Relaxed structures from a DFT study of these cases:
- a 2-atom Mo cluster on bare cubic TaN(100), distorted
- a single Mo adatom on bare cubic TaN(100), distorted
- a 3-atom Mo cluster on bare cubic TaN(100), distorted
- a 4-atom Mo cluster on bare cubic TaN(100), distorted
- a 5-atom Mo cluster on bare cubic TaN(100), distorted
- a 6-atom Mo cluster on bare cubic TaN(100), distorted

They can include metastable forms and reference structures, such as a clean host or a free molecule. Learned potentials proposed many of the starting structures, and made any amorphous part.

A slab (MoN48Ta48), relaxed in PBEsol with the first 32 atoms held:
97
Lattice="12.4087 0 0 0 12.4087 0 0 0 23.4" pbc="T T F"
N 0 0 2
N 3.102 0 2
N 6.204 0 2
N 9.307 0 2
Ta 1.551 1.551 2
Ta 4.653 1.551 2
Ta 7.755 1.551 2
Ta 10.858 1.551 2
N 0 3.102 2
N 3.102 3.102 2
N 6.204 3.102 2
N 9.307 3.102 2
Ta 1.551 4.653 2
Ta 4.653 4.653 2
Ta 7.755 4.653 2
Ta 10.858 4.653 2
N 0 6.204 2
N 3.102 6.204 2
N 6.204 6.204 2
N 9.307 6.204 2
Ta 1.551 7.755 2
Ta 4.653 7.755 2
Ta 7.755 7.755 2
Ta 10.858 7.755 2
N 0 9.306 2
N 3.102 9.306 2
N 6.204 9.306 2
N 9.307 9.306 2
Ta 1.551 10.858 2
Ta 4.653 10.858 2
Ta 7.755 10.858 2
Ta 10.858 10.858 2
N 4.684 1.385 4.133
N 10.856 1.375 4.11
N 1.562 1.708 4.136
N 7.775 1.724 4.092
Ta 3.276 3.102 4.086
Ta 9.487 3.102 4.136
N 1.562 4.496 4.137
N 7.774 4.48 4.092
N 4.684 4.819 4.133
N 10.856 4.83 4.11
N 4.667 7.591 4.117
N 10.851 7.578 4.112
N 1.566 7.923 4.12
N 7.785 7.945 4.109
Ta 3.252 9.307 4.13
N 1.565 10.69 4.12
N 7.785 10.668 4.109
N 4.668 11.022 4.117
N 10.851 11.034 4.112
Ta 0.127 0.001 4.209
Ta 2.981 0.012 4.153
Ta 6.052 3.102 4.217
Ta 12.299 3.102 4.195
Ta 0.127 6.203 4.209
Ta 2.981 6.192 4.153
Ta 6.35 6.207 4.192
Ta 9.159 6.217 4.157
Ta 6.098 9.306 4.204
Ta 9.488 9.306 4.15
Ta 12.276 9.306 4.171
Ta 6.35 12.406 4.192
Ta 9.158 12.395 4.157
Ta 7.757 1.488 6.181
Ta 10.905 1.522 6.2
N 2.956 3.101 6.155
Ta 7.757 4.717 6.181
Ta 10.904 4.681 6.2
Ta 1.478 7.698 6.204
Ta 10.922 7.718 6.201
Ta 4.736 7.821 6.203
Ta 7.711 7.754 6.196
Ta 4.736 10.793 6.204
Ta 1.477 10.914 6.204
Ta 7.71 10.86 6.196
Ta 10.922 10.894 6.201
Ta 1.46 1.459 6.271
Ta 1.461 4.744 6.272
Ta 4.651 1.634 6.391
N 9.345 3.102 6.395
Ta 4.65 4.57 6.392
N 3.12 6.254 6.381
N 3.102 9.306 6.386
N 9.341 9.306 6.408
N 3.119 12.359 6.381
N 6.176 0.027 6.52
N 6.357 3.102 6.461
N 12.397 3.102 6.495
N 6.176 6.177 6.519
N 9.297 6.23 6.476
N 0.009 9.306 6.527
N 9.297 12.383 6.475
N 6.263 9.306 6.628
N 12.375 6.219 6.689
N 12.375 12.393 6.69
Mo 3.362 3.104 8.062

A slab (MoN48Ta48), relaxed in PBEsol with the first 32 atoms held:
97
Lattice="12.4087 0 0 0 12.4087 0 0 0 23.4" pbc="T T F"
N 0 0 2
N 3.102 0 2
N 6.204 0 2
N 9.307 0 2
Ta 1.551 1.551 2
Ta 4.653 1.551 2
Ta 7.755 1.551 2
Ta 10.858 1.551 2
N 0 3.102 2
N 3.102 3.102 2
N 6.204 3.102 2
N 9.307 3.102 2
Ta 1.551 4.653 2
Ta 4.653 4.653 2
Ta 7.755 4.653 2
Ta 10.858 4.653 2
N 0 6.204 2
N 3.102 6.204 2
N 6.204 6.204 2
N 9.307 6.204 2
Ta 1.551 7.755 2
Ta 4.653 7.755 2
Ta 7.755 7.755 2
Ta 10.858 7.755 2
N 0 9.306 2
N 3.102 9.306 2
N 6.204 9.306 2
N 9.307 9.306 2
Ta 1.551 10.858 2
Ta 4.653 10.858 2
Ta 7.755 10.858 2
Ta 10.858 10.858 2
Ta 2.966 0 4.145
Ta 9.143 0 4.145
N 4.654 1.377 4.116
N 10.844 1.379 4.119
N 1.579 1.717 4.115
N 7.766 1.727 4.114
Ta 3.263 3.101 4.145
N 1.588 4.481 4.143
N 7.776 4.484 4.113
N 4.661 4.827 4.102
N 10.878 4.814 4.12
Ta 0.195 6.204 4.072
N 4.661 7.582 4.102
N 10.878 7.594 4.12
N 1.588 7.927 4.143
N 7.776 7.924 4.113
Ta 3.263 9.307 4.145
N 1.579 10.691 4.115
N 7.766 10.681 4.114
N 4.654 11.031 4.116
N 10.844 11.029 4.119
Ta 0.119 0 4.204
Ta 6.337 -0.001 4.191
Ta 6.087 3.1 4.194
Ta 9.462 3.098 4.164
Ta 12.299 3.112 4.202
Ta 2.943 6.204 4.159
Ta 6.351 6.204 4.183
Ta 9.183 6.204 4.175
Ta 6.087 9.308 4.194
Ta 9.462 9.31 4.164
Ta 12.299 9.296 4.202
N 12.269 6.204 6.142
Ta 1.482 1.472 6.206
Ta 10.9 1.547 6.204
Ta 4.736 1.584 6.203
Ta 7.715 1.558 6.206
Ta 4.739 4.594 6.189
Ta 7.693 4.646 6.205
Ta 4.738 7.814 6.189
Ta 7.693 7.762 6.205
Ta 4.736 10.825 6.203
Ta 1.482 10.936 6.206
Ta 7.715 10.851 6.206
Ta 10.9 10.862 6.204
Ta 10.823 4.551 6.255
Ta 10.822 7.857 6.255
N 3.122 0 6.42
N 9.289 0 6.447
N 3.105 3.115 6.399
Ta 1.492 4.718 6.394
N 3.202 6.204 6.35
N 9.281 6.204 6.419
Ta 1.491 7.69 6.394
N 3.105 9.293 6.399
N 0.032 3.064 6.504
N 9.295 3.069 6.496
N 6.205 6.204 6.548
N 0.032 9.344 6.503
N 9.295 9.339 6.497
N 6.205 0 6.575
N 12.366 0 6.618
N 6.231 3.089 6.639
N 6.231 9.32 6.639
Mo 0.205 6.203 8.063

A slab (MoN48Ta48), relaxed in PBEsol with the first 32 atoms held:
97
Lattice="12.4087 0 0 0 12.4087 0 0 0 23.4" pbc="T T F"
N 0 0 2
N 3.102 0 2
N 6.204 0 2
N 9.307 0 2
Ta 1.551 1.551 2
Ta 4.653 1.551 2
Ta 7.755 1.551 2
Ta 10.858 1.551 2
N 0 3.102 2
N 3.102 3.102 2
N 6.204 3.102 2
N 9.307 3.102 2
Ta 1.551 4.653 2
Ta 4.653 4.653 2
Ta 7.755 4.653 2
Ta 10.858 4.653 2
N 0 6.204 2
N 3.102 6.204 2
N 6.204 6.204 2
N 9.307 6.204 2
Ta 1.551 7.755 2
Ta 4.653 7.755 2
Ta 7.755 7.755 2
Ta 10.858 7.755 2
N 0 9.306 2
N 3.102 9.306 2
N 6.204 9.306 2
N 9.307 9.306 2
Ta 1.551 10.858 2
Ta 4.653 10.858 2
Ta 7.755 10.858 2
Ta 10.858 10.858 2
Ta 9.165 0.015 4.13
N 4.625 1.364 4.107
N 10.868 1.411 4.059
N 7.765 1.732 4.113
Ta 3.278 3.102 4.107
N 7.765 4.472 4.113
N 4.625 4.84 4.107
N 10.868 4.793 4.059
Ta 2.917 6.221 4.14
Ta 9.165 6.189 4.13
N 4.641 7.585 4.11
N 10.831 7.583 4.119
N 1.557 7.934 4.105
N 7.761 7.909 4.125
Ta 9.436 9.306 4.128
N 1.557 10.679 4.105
N 7.761 10.704 4.125
N 4.642 11.027 4.11
N 10.831 11.03 4.119
Ta 2.917 12.391 4.14
Ta 0.125 0.028 4.181
Ta 6.312 0.008 4.201
N 1.594 1.696 4.154
Ta 6.082 3.102 4.185
Ta 9.482 3.102 4.183
N 1.594 4.508 4.154
Ta 0.125 6.176 4.181
Ta 6.312 6.196 4.201
Ta 3.248 9.306 4.159
Ta 6.072 9.306 4.208
Ta 12.294 9.306 4.203
Ta 12.358 3.102 4.325
Ta 7.663 1.508 6.195
Ta 4.756 1.56 6.184
Ta 4.756 4.644 6.184
Ta 7.663 4.695 6.195
Ta 7.663 7.715 6.207
Ta 1.474 7.819 6.194
Ta 4.726 7.79 6.203
Ta 10.944 7.856 6.207
Ta 1.475 10.793 6.194
Ta 4.726 10.822 6.203
Ta 10.945 10.757 6.207
Ta 7.663 10.897 6.207
N 3.064 0.018 6.328
Ta 10.863 1.54 6.307
N 3.234 3.102 6.266
Ta 10.863 4.665 6.307
N 3.064 6.186 6.328
Ta 1.432 1.655 6.383
N 9.203 3.102 6.371
Ta 1.432 4.549 6.383
N 9.265 6.252 6.387
N 9.296 9.306 6.395
N 9.265 12.361 6.387
N 12.399 6.254 6.48
N 3.133 9.306 6.464
N 12.399 12.359 6.48
N 6.233 3.102 6.592
N 6.161 6.225 6.642
N 6.226 9.306 6.621
N 6.161 12.387 6.642
N 0.018 9.306 6.747
N 1.222 3.102 7.793
Mo 11.779 3.102 8.052

A slab (MoN48Ta48, net moment 0.9 μB), relaxed in r2SCAN+rVV10 with the first 32 atoms held:
97
Lattice="12.4087 0 0 0 12.4087 0 0 0 23.4" pbc="T T F"
N 0 0 2
N 3.102 0 2
N 6.204 0 2
N 9.307 0 2
Ta 1.551 1.551 2
Ta 4.653 1.551 2
Ta 7.755 1.551 2
Ta 10.858 1.551 2
N 0 3.102 2
N 3.102 3.102 2
N 6.204 3.102 2
N 9.307 3.102 2
Ta 1.551 4.653 2
Ta 4.653 4.653 2
Ta 7.755 4.653 2
Ta 10.858 4.653 2
N 0 6.204 2
N 3.102 6.204 2
N 6.204 6.204 2
N 9.307 6.204 2
Ta 1.551 7.755 2
Ta 4.653 7.755 2
Ta 7.755 7.755 2
Ta 10.858 7.755 2
N 0 9.306 2
N 3.102 9.306 2
N 6.204 9.306 2
N 9.307 9.306 2
Ta 1.551 10.858 2
Ta 4.653 10.858 2
Ta 7.755 10.858 2
Ta 10.858 10.858 2
Ta 2.965 0.013 4.129
Ta 9.124 0.007 4.141
N 4.673 1.395 4.132
N 10.843 1.374 4.132
N 1.563 1.72 4.136
N 7.781 1.755 4.103
Ta 3.268 3.112 4.091
Ta 9.52 3.11 4.129
N 7.785 4.468 4.135
N 4.667 4.828 4.147
N 10.836 4.851 4.106
Ta 2.962 6.201 4.129
Ta 9.117 6.218 4.142
N 10.83 7.573 4.128
N 1.577 7.94 4.139
N 7.802 7.962 4.108
Ta 3.265 9.319 4.112
Ta 9.528 9.316 4.146
N 7.806 10.669 4.132
N 4.665 11.042 4.135
N 10.835 11.057 4.105
Ta 6.356 0.009 4.221
Ta 12.29 3.111 4.21
N 1.565 4.499 4.153
Ta 0.112 6.213 4.249
Ta 6.348 6.204 4.223
N 4.656 7.594 4.153
Ta 6.11 9.314 4.245
Ta 12.276 9.312 4.189
N 1.57 10.693 4.16
Ta 0.115 0.005 4.259
Ta 6.061 3.112 4.287
Ta 7.709 1.493 6.198
Ta 10.961 1.498 6.225
N 2.988 3.1 6.176
Ta 7.709 4.702 6.216
Ta 10.96 4.686 6.206
Ta 1.44 7.656 6.232
Ta 10.954 7.694 6.223
Ta 4.764 7.848 6.236
Ta 7.668 7.765 6.206
Ta 4.768 10.767 6.227
Ta 7.674 10.841 6.222
Ta 1.451 10.944 6.244
Ta 10.959 10.903 6.209
Ta 1.447 1.432 6.292
Ta 1.445 4.761 6.298
N 3.11 6.246 6.346
N 3.118 12.371 6.343
Ta 4.741 1.648 6.374
N 9.367 3.103 6.354
Ta 4.74 4.559 6.38
N 9.287 6.218 6.427
N 3.117 9.309 6.359
N 9.34 9.306 6.365
N 9.29 12.395 6.429
N 0.007 3.098 6.534
N 6.164 0.015 6.598
N 6.383 3.1 6.627
N 6.161 6.193 6.604
N 0.024 9.303 6.558
N 12.366 6.213 6.834
N 6.275 9.307 6.77
N 12.37 12.389 6.834
Mo 3.297 3.107 8.134

A slab (MoN48Ta48), relaxed in RPBE with the first 32 atoms held:
97
Lattice="12.4087 0 0 0 12.4087 0 0 0 23.4" pbc="T T F"
N 0 0 2
N 3.102 0 2
N 6.204 0 2
N 9.307 0 2
Ta 1.551 1.551 2
Ta 4.653 1.551 2
Ta 7.755 1.551 2
Ta 10.858 1.551 2
N 0 3.102 2
N 3.102 3.102 2
N 6.204 3.102 2
N 9.307 3.102 2
Ta 1.551 4.653 2
Ta 4.653 4.653 2
Ta 7.755 4.653 2
Ta 10.858 4.653 2
N 0 6.204 2
N 3.102 6.204 2
N 6.204 6.204 2
N 9.307 6.204 2
Ta 1.551 7.755 2
Ta 4.653 7.755 2
Ta 7.755 7.755 2
Ta 10.858 7.755 2
N 0 9.306 2
N 3.102 9.306 2
N 6.204 9.306 2
N 9.307 9.306 2
Ta 1.551 10.858 2
Ta 4.653 10.858 2
Ta 7.755 10.858 2
Ta 10.858 10.858 2
N 7.737 1.734 4.136
Ta 3.251 3.102 4.144
N 7.737 4.471 4.135
Ta 2.993 0.017 4.185
Ta 9.149 0.006 4.203
N 4.686 1.395 4.151
N 10.845 1.393 4.155
N 1.558 1.696 4.193
Ta 9.461 3.102 4.183
N 1.558 4.508 4.193
N 4.686 4.809 4.151
N 10.845 4.811 4.155
Ta 2.994 6.187 4.185
Ta 9.149 6.198 4.203
N 4.661 7.604 4.184
N 10.834 7.579 4.163
N 1.567 7.906 4.188
N 7.809 7.934 4.155
Ta 3.238 9.306 4.166
Ta 9.503 9.306 4.205
Ta 12.289 9.306 4.229
N 1.567 10.707 4.188
N 7.809 10.679 4.155
N 4.662 11.009 4.184
N 10.834 11.034 4.163
Ta 0.096 0 4.28
Ta 12.306 3.102 4.255
Ta 0.096 6.204 4.28
Ta 6.342 6.208 4.254
Ta 6.127 9.306 4.265
Ta 6.342 12.405 4.254
Ta 6.031 3.102 4.37
Ta 7.757 1.489 6.281
Ta 10.925 1.487 6.307
N 2.915 3.102 6.263
Ta 7.757 4.716 6.281
Ta 10.925 4.717 6.307
Ta 1.446 7.669 6.323
Ta 10.942 7.684 6.316
Ta 7.675 7.811 6.307
Ta 4.771 7.854 6.324
Ta 4.771 10.759 6.324
Ta 7.675 10.803 6.307
Ta 1.446 10.944 6.323
Ta 10.942 10.929 6.316
Ta 1.419 1.442 6.388
Ta 1.419 4.762 6.388
Ta 4.634 1.637 6.53
N 9.349 3.102 6.472
Ta 4.634 4.567 6.531
N 3.113 6.247 6.454
N 3.105 9.306 6.453
N 9.35 9.306 6.478
N 3.113 12.366 6.454
N 6.392 3.102 6.647
N 12.381 3.102 6.628
N 9.281 6.242 6.577
N 9.28 12.371 6.576
N 6.178 0.024 6.66
N 6.178 6.18 6.66
N 0.014 9.306 6.652
N 12.371 6.223 6.998
N 6.253 9.306 6.976
N 12.371 12.389 6.999
Mo 3.396 3.103 8.213

A slab (Mo2N48Ta48), relaxed in PBEsol with the first 32 atoms held:
98
Lattice="12.4087 0 0 0 12.4087 0 0 0 23.4" pbc="T T F"
N 0 0 2
N 3.102 0 2
N 6.204 0 2
N 9.307 0 2
Ta 1.551 1.551 2
Ta 4.653 1.551 2
Ta 7.755 1.551 2
Ta 10.858 1.551 2
N 0 3.102 2
N 3.102 3.102 2
N 6.204 3.102 2
N 9.307 3.102 2
Ta 1.551 4.653 2
Ta 4.653 4.653 2
Ta 7.755 4.653 2
Ta 10.858 4.653 2
N 0 6.204 2
N 3.102 6.204 2
N 6.204 6.204 2
N 9.307 6.204 2
Ta 1.551 7.755 2
Ta 4.653 7.755 2
Ta 7.755 7.755 2
Ta 10.858 7.755 2
N 0 9.306 2
N 3.102 9.306 2
N 6.204 9.306 2
N 9.307 9.306 2
Ta 1.551 10.858 2
Ta 4.653 10.858 2
Ta 7.755 10.858 2
Ta 10.858 10.858 2
Ta 2.961 0.011 4.145
N 10.849 1.386 4.119
N 1.546 1.717 4.13
N 7.766 1.717 4.115
Ta 3.252 3.102 4.119
Ta 6.054 3.102 4.103
N 1.546 4.486 4.13
N 7.766 4.487 4.115
N 10.849 4.818 4.119
Ta 2.962 6.192 4.145
N 4.646 7.591 4.104
N 10.852 7.588 4.111
N 1.563 7.921 4.117
N 7.768 7.929 4.113
Ta 3.247 9.306 4.143
Ta 9.468 9.306 4.144
N 1.563 10.691 4.117
N 7.768 10.684 4.113
N 4.647 11.021 4.104
N 10.851 11.024 4.111
Ta 0.117 0 4.199
Ta 6.332 0.007 4.181
N 4.654 1.408 4.178
Ta 9.463 3.102 4.168
Ta 12.277 3.102 4.196
N 4.654 4.796 4.178
Ta 0.117 6.203 4.199
Ta 6.332 6.197 4.181
Ta 9.169 6.208 4.175
Ta 6.083 9.306 4.185
Ta 12.281 9.306 4.167
Ta 9.169 12.405 4.175
Ta 7.753 1.446 6.247
Ta 10.909 1.534 6.217
N 3.123 3.102 6.216
N 6.186 3.102 6.227
Ta 10.909 4.669 6.217
Ta 7.752 4.758 6.247
Ta 1.49 7.705 6.206
Ta 7.732 7.718 6.204
Ta 10.906 7.74 6.205
Ta 4.706 7.808 6.194
Ta 4.705 10.805 6.194
Ta 1.49 10.908 6.206
Ta 7.732 10.895 6.204
Ta 10.905 10.872 6.205
Ta 1.467 1.453 6.261
Ta 1.467 4.751 6.261
Ta 4.68 1.366 6.401
N 9.302 3.102 6.408
Ta 4.681 4.838 6.401
N 3.089 6.29 6.436
N 3.084 9.306 6.411
N 9.329 9.306 6.422
N 3.088 12.323 6.436
N 0.025 3.102 6.52
N 9.325 6.217 6.509
N 0.007 9.306 6.535
N 6.257 9.306 6.548
N 9.325 12.395 6.51
N 6.211 6.296 6.559
N 6.211 12.317 6.558
N 12.374 6.22 6.668
N 12.374 12.392 6.668
Mo 3.49 3.102 8.148
Mo 5.802 3.102 8.164

A slab (Mo2N48Ta48), relaxed in PBEsol with the first 32 atoms held:
98
Lattice="12.4087 0 0 0 12.4087 0 0 0 23.4" pbc="T T F"
N 0 0 2
N 3.102 0 2
N 6.204 0 2
N 9.307 0 2
Ta 1.551 1.551 2
Ta 4.653 1.551 2
Ta 7.755 1.551 2
Ta 10.858 1.551 2
N 0 3.102 2
N 3.102 3.102 2
N 6.204 3.102 2
N 9.307 3.102 2
Ta 1.551 4.653 2
Ta 4.653 4.653 2
Ta 7.755 4.653 2
Ta 10.858 4.653 2
N 0 6.204 2
N 3.102 6.204 2
N 6.204 6.204 2
N 9.307 6.204 2
Ta 1.551 7.755 2
Ta 4.653 7.755 2
Ta 7.755 7.755 2
Ta 10.858 7.755 2
N 0 9.306 2
N 3.102 9.306 2
N 6.204 9.306 2
N 9.307 9.306 2
Ta 1.551 10.858 2
Ta 4.653 10.858 2
Ta 7.755 10.858 2
Ta 10.858 10.858 2
Ta 2.939 0.016 4.123
N 10.85 1.366 4.093
N 7.762 1.734 4.092
Ta 3.264 3.086 4.124
N 1.558 4.484 4.123
N 7.795 4.488 4.113
N 4.619 4.824 4.124
N 10.849 4.833 4.111
Ta 9.158 6.222 4.148
N 4.647 7.57 4.12
N 10.863 7.59 4.115
N 1.558 7.939 4.12
N 7.75 7.92 4.115
Ta 9.454 9.288 4.149
N 1.587 10.686 4.128
N 7.765 10.677 4.111
N 4.644 11.026 4.123
N 10.817 11.022 4.114
Ta 6.327 0.003 4.173
N 4.659 1.401 4.161
N 1.544 1.701 4.161
Ta 6.072 3.125 4.166
Ta 9.472 3.108 4.154
Ta 12.285 3.098 4.173
Ta 0.127 6.209 4.204
Ta 2.941 6.207 4.158
Ta 6.313 6.19 4.202
Ta 3.264 9.302 4.156
Ta 6.077 9.301 4.204
Ta 12.301 9.32 4.201
Ta 0.132 12.384 4.166
Ta 9.142 12.402 4.155
N 3.131 0.013 6.221
Ta 7.766 1.527 6.182
Ta 10.846 1.574 6.182
N 3.075 3.086 6.224
Ta 7.713 4.691 6.196
Ta 10.906 4.658 6.198
Ta 1.494 7.721 6.214
Ta 7.695 7.734 6.206
Ta 4.713 7.786 6.214
Ta 10.918 7.777 6.205
Ta 7.707 10.85 6.198
Ta 10.898 10.818 6.196
Ta 4.775 4.62 6.263
Ta 1.453 4.734 6.253
Ta 4.753 10.775 6.253
Ta 1.425 10.894 6.266
Ta 1.347 1.532 6.365
Ta 4.854 1.568 6.367
N 9.318 3.135 6.44
N 3.104 6.199 6.41
N 9.303 6.22 6.437
N 3.102 9.309 6.405
N 9.31 9.289 6.438
N 9.295 12.374 6.44
N 6.333 3.113 6.517
N 12.345 3.121 6.518
N 6.268 12.389 6.517
N 12.277 12.398 6.519
N 6.19 6.209 6.612
N 12.37 6.229 6.629
N 0.016 9.301 6.608
N 6.243 9.279 6.632
Mo 3.112 0.406 8.155
Mo 3.088 2.684 8.158

A slab (Mo2N48Ta48), relaxed in PBEsol with the first 32 atoms held:
98
Lattice="12.4087 0 0 0 12.4087 0 0 0 23.4" pbc="T T F"
N 0 0 2
N 3.102 0 2
N 6.204 0 2
N 9.307 0 2
Ta 1.551 1.551 2
Ta 4.653 1.551 2
Ta 7.755 1.551 2
Ta 10.858 1.551 2
N 0 3.102 2
N 3.102 3.102 2
N 6.204 3.102 2
N 9.307 3.102 2
Ta 1.551 4.653 2
Ta 4.653 4.653 2
Ta 7.755 4.653 2
Ta 10.858 4.653 2
N 0 6.204 2
N 3.102 6.204 2
N 6.204 6.204 2
N 9.307 6.204 2
Ta 1.551 7.755 2
Ta 4.653 7.755 2
Ta 7.755 7.755 2
Ta 10.858 7.755 2
N 0 9.306 2
N 3.102 9.306 2
N 6.204 9.306 2
N 9.307 9.306 2
Ta 1.551 10.858 2
Ta 4.653 10.858 2
Ta 7.755 10.858 2
Ta 10.858 10.858 2
Ta 2.951 -0.001 4.137
Ta 9.145 0 4.147
N 4.635 1.383 4.117
N 10.846 1.375 4.112
N 1.56 1.719 4.102
N 7.762 1.723 4.109
Ta 3.249 3.117 4.14
N 7.764 4.486 4.118
N 4.659 4.823 4.129
N 10.852 4.822 4.113
Ta 0.159 6.205 4.103
Ta 2.945 6.204 4.114
N 4.657 7.585 4.129
N 10.852 7.587 4.113
N 7.763 7.923 4.117
Ta 3.25 9.292 4.14
N 1.56 10.688 4.102
N 7.762 10.686 4.109
N 4.637 11.027 4.117
N 10.845 11.033 4.113
Ta 0.123 -0.001 4.19
Ta 6.33 0.001 4.176
Ta 6.084 3.103 4.207
Ta 9.448 3.101 4.176
Ta 12.277 3.108 4.184
N 1.549 4.502 4.176
Ta 6.335 6.204 4.2
Ta 9.152 6.205 4.163
N 1.553 7.906 4.176
Ta 6.084 9.305 4.207
Ta 9.448 9.307 4.174
Ta 12.279 9.3 4.184
Ta 1.494 1.492 6.19
Ta 4.724 1.601 6.203
Ta 7.708 1.557 6.201
Ta 10.875 1.587 6.2
Ta 10.862 4.54 6.246
Ta 7.703 4.648 6.215
N 0.016 6.201 6.219
N 3.082 6.205 6.208
Ta 7.707 7.76 6.214
Ta 10.861 7.863 6.246
Ta 4.723 10.808 6.203
Ta 10.879 10.821 6.2
Ta 1.495 10.914 6.189
Ta 7.704 10.851 6.201
Ta 4.734 4.559 6.26
Ta 4.737 7.852 6.26
N 3.114 -0.001 6.404
N 9.285 -0.001 6.431
N 3.115 3.014 6.423
Ta 1.529 4.482 6.403
N 9.312 6.204 6.408
Ta 1.524 7.924 6.403
N 3.114 9.391 6.42
N 6.195 0 6.549
N 12.353 -0.001 6.549
N 12.405 3.011 6.546
N 9.285 3.09 6.505
N 6.18 6.205 6.528
N 9.287 9.319 6.503
N 12.405 9.396 6.549
N 6.244 3.089 6.656
N 6.245 9.321 6.656
Mo 2.723 6.205 8.139
Mo 0.394 6.202 8.155

A slab (Mo2N48Ta48), relaxed in PBEsol with the first 32 atoms held:
98
Lattice="12.4087 0 0 0 12.4087 0 0 0 23.4" pbc="T T F"
N 0 0 2
N 3.102 0 2
N 6.204 0 2
N 9.307 0 2
Ta 1.551 1.551 2
Ta 4.653 1.551 2
Ta 7.755 1.551 2
Ta 10.858 1.551 2
N 0 3.102 2
N 3.102 3.102 2
N 6.204 3.102 2
N 9.307 3.102 2
Ta 1.551 4.653 2
Ta 4.653 4.653 2
Ta 7.755 4.653 2
Ta 10.858 4.653 2
N 0 6.204 2
N 3.102 6.204 2
N 6.204 6.204 2
N 9.307 6.204 2
Ta 1.551 7.755 2
Ta 4.653 7.755 2
Ta 7.755 7.755 2
Ta 10.858 7.755 2
N 0 9.306 2
N 3.102 9.306 2
N 6.204 9.306 2
N 9.307 9.306 2
Ta 1.551 10.858 2
Ta 4.653 10.858 2
Ta 7.755 10.858 2
Ta 10.858 10.858 2
Ta 2.941 0.004 4.145
N 4.646 1.386 4.109
N 10.841 1.383 4.12
N 1.572 1.731 4.106
N 7.78 1.718 4.117
Ta 3.279 3.103 4.139
Ta 9.455 3.104 4.142
N 1.57 4.477 4.106
N 7.781 4.493 4.123
N 4.641 4.818 4.115
N 10.845 4.822 4.121
Ta 2.949 6.202 4.148
Ta 9.175 6.22 4.128
N 4.644 7.591 4.135
N 10.872 7.612 4.143
N 1.558 7.917 4.121
N 7.741 7.921 4.104
Ta 3.255 9.312 4.118
Ta 9.459 9.306 4.107
N 1.569 10.701 4.125
N 7.747 10.693 4.098
N 4.639 11.036 4.124
Ta 9.174 12.396 4.136
Ta 6.313 0.005 4.202
Ta 6.091 3.105 4.177
Ta 12.294 3.104 4.214
Ta 0.115 6.219 4.184
Ta 6.306 6.201 4.209
Ta 6.05 9.312 4.195
N 10.863 11.005 4.153
Ta 0.116 12.394 4.165
Ta 12.31 9.316 4.31
Ta 4.743 1.545 6.197
Ta 7.69 1.491 6.2
Ta 1.48 1.568 6.187
Ta 10.937 1.621 6.201
Ta 10.935 4.588 6.204
Ta 1.5 4.679 6.194
Ta 4.747 4.659 6.207
Ta 7.69 4.705 6.21
Ta 7.656 7.678 6.191
N 3.198 9.265 6.205
N 9.144 9.3 6.219
Ta 7.663 10.915 6.182
Ta 4.753 7.624 6.266
Ta 1.588 7.673 6.299
Ta 4.748 10.92 6.283
Ta 1.576 10.976 6.317
N 3.124 0.125 6.38
N 3.137 3.106 6.388
N 9.306 3.103 6.401
N 3.13 6.105 6.426
N 9.316 6.225 6.37
Ta 10.933 7.827 6.374
Ta 10.95 10.773 6.406
N 9.319 12.378 6.368
N 12.369 0.033 6.512
N 12.369 6.175 6.515
N 6.202 9.291 6.49
N 0.041 3.117 6.628
N 6.254 3.098 6.566
N 6.2 0.031 6.679
N 6.219 6.152 6.738
N 11.16 9.314 7.753
Mo 0.644 9.237 8.119
Mo 2.973 9.56 8.13

A slab (Mo2N48Ta48, net moment 0.8 μB), relaxed in r2SCAN+rVV10 with the first 32 atoms held:
98
Lattice="12.4087 0 0 0 12.4087 0 0 0 23.4" pbc="T T F"
N 0 0 2
N 3.102 0 2
N 6.204 0 2
N 9.307 0 2
Ta 1.551 1.551 2
Ta 4.653 1.551 2
Ta 7.755 1.551 2
Ta 10.858 1.551 2
N 0 3.102 2
N 3.102 3.102 2
N 6.204 3.102 2
N 9.307 3.102 2
Ta 1.551 4.653 2
Ta 4.653 4.653 2
Ta 7.755 4.653 2
Ta 10.858 4.653 2
N 0 6.204 2
N 3.102 6.204 2
N 6.204 6.204 2
N 9.307 6.204 2
Ta 1.551 7.755 2
Ta 4.653 7.755 2
Ta 7.755 7.755 2
Ta 10.858 7.755 2
N 0 9.306 2
N 3.102 9.306 2
N 6.204 9.306 2
N 9.307 9.306 2
Ta 1.551 10.858 2
Ta 4.653 10.858 2
Ta 7.755 10.858 2
Ta 10.858 10.858 2
Ta 2.909 0.03 4.134
N 10.893 1.339 4.099
N 7.717 1.778 4.07
Ta 3.289 3.084 4.136
Ta 9.467 3.086 4.147
Ta 6.05 3.184 4.13
N 1.567 4.439 4.136
N 7.861 4.576 4.146
N 4.539 4.834 4.134
N 10.825 4.853 4.106
Ta 9.229 6.355 4.13
N 4.606 7.566 4.114
N 7.621 7.892 4.13
N 1.603 7.955 4.106
Ta 9.379 9.164 4.131
N 1.656 10.685 4.122
N 7.788 10.67 4.131
N 10.751 10.94 4.129
N 4.636 11.084 4.127
Ta 0.154 12.345 4.134
Ta 6.331 0.006 4.212
Ta 9.148 0.029 4.155
N 4.684 1.425 4.166
N 1.517 1.688 4.182
Ta 12.282 3.099 4.214
Ta 0.172 6.205 4.213
Ta 2.87 6.192 4.174
N 10.98 7.624 4.16
Ta 3.335 9.326 4.171
Ta 6.031 9.317 4.215
Ta 6.244 6.178 4.259
Ta 12.365 9.327 4.254
N 3.094 0.011 6.222
Ta 7.783 1.469 6.177
Ta 10.852 1.609 6.192
N 3.112 3.092 6.226
Ta 10.899 4.579 6.196
Ta 7.643 4.761 6.227
Ta 4.747 7.707 6.238
Ta 7.651 7.652 6.237
Ta 1.453 7.808 6.236
Ta 10.973 10.737 6.222
Ta 7.715 10.907 6.211
Ta 1.415 4.644 6.268
Ta 4.797 4.764 6.294
Ta 10.966 7.848 6.255
Ta 1.402 10.746 6.287
Ta 4.789 10.875 6.273
Ta 4.841 1.473 6.422
Ta 1.381 1.629 6.441
N 6.291 3.109 6.404
N 9.276 3.139 6.429
N 3.066 6.197 6.398
N 9.317 6.209 6.391
N 3.135 9.317 6.39
N 9.298 9.295 6.397
N 9.344 12.355 6.432
N 12.327 12.397 6.418
N 12.357 6.213 6.585
N 6.254 9.293 6.582
N 12.312 3.105 6.657
N 6.313 12.401 6.653
N 6.193 6.23 6.901
N 0.014 9.283 6.911
Mo 3.061 0.398 8.179
Mo 3.185 2.696 8.182
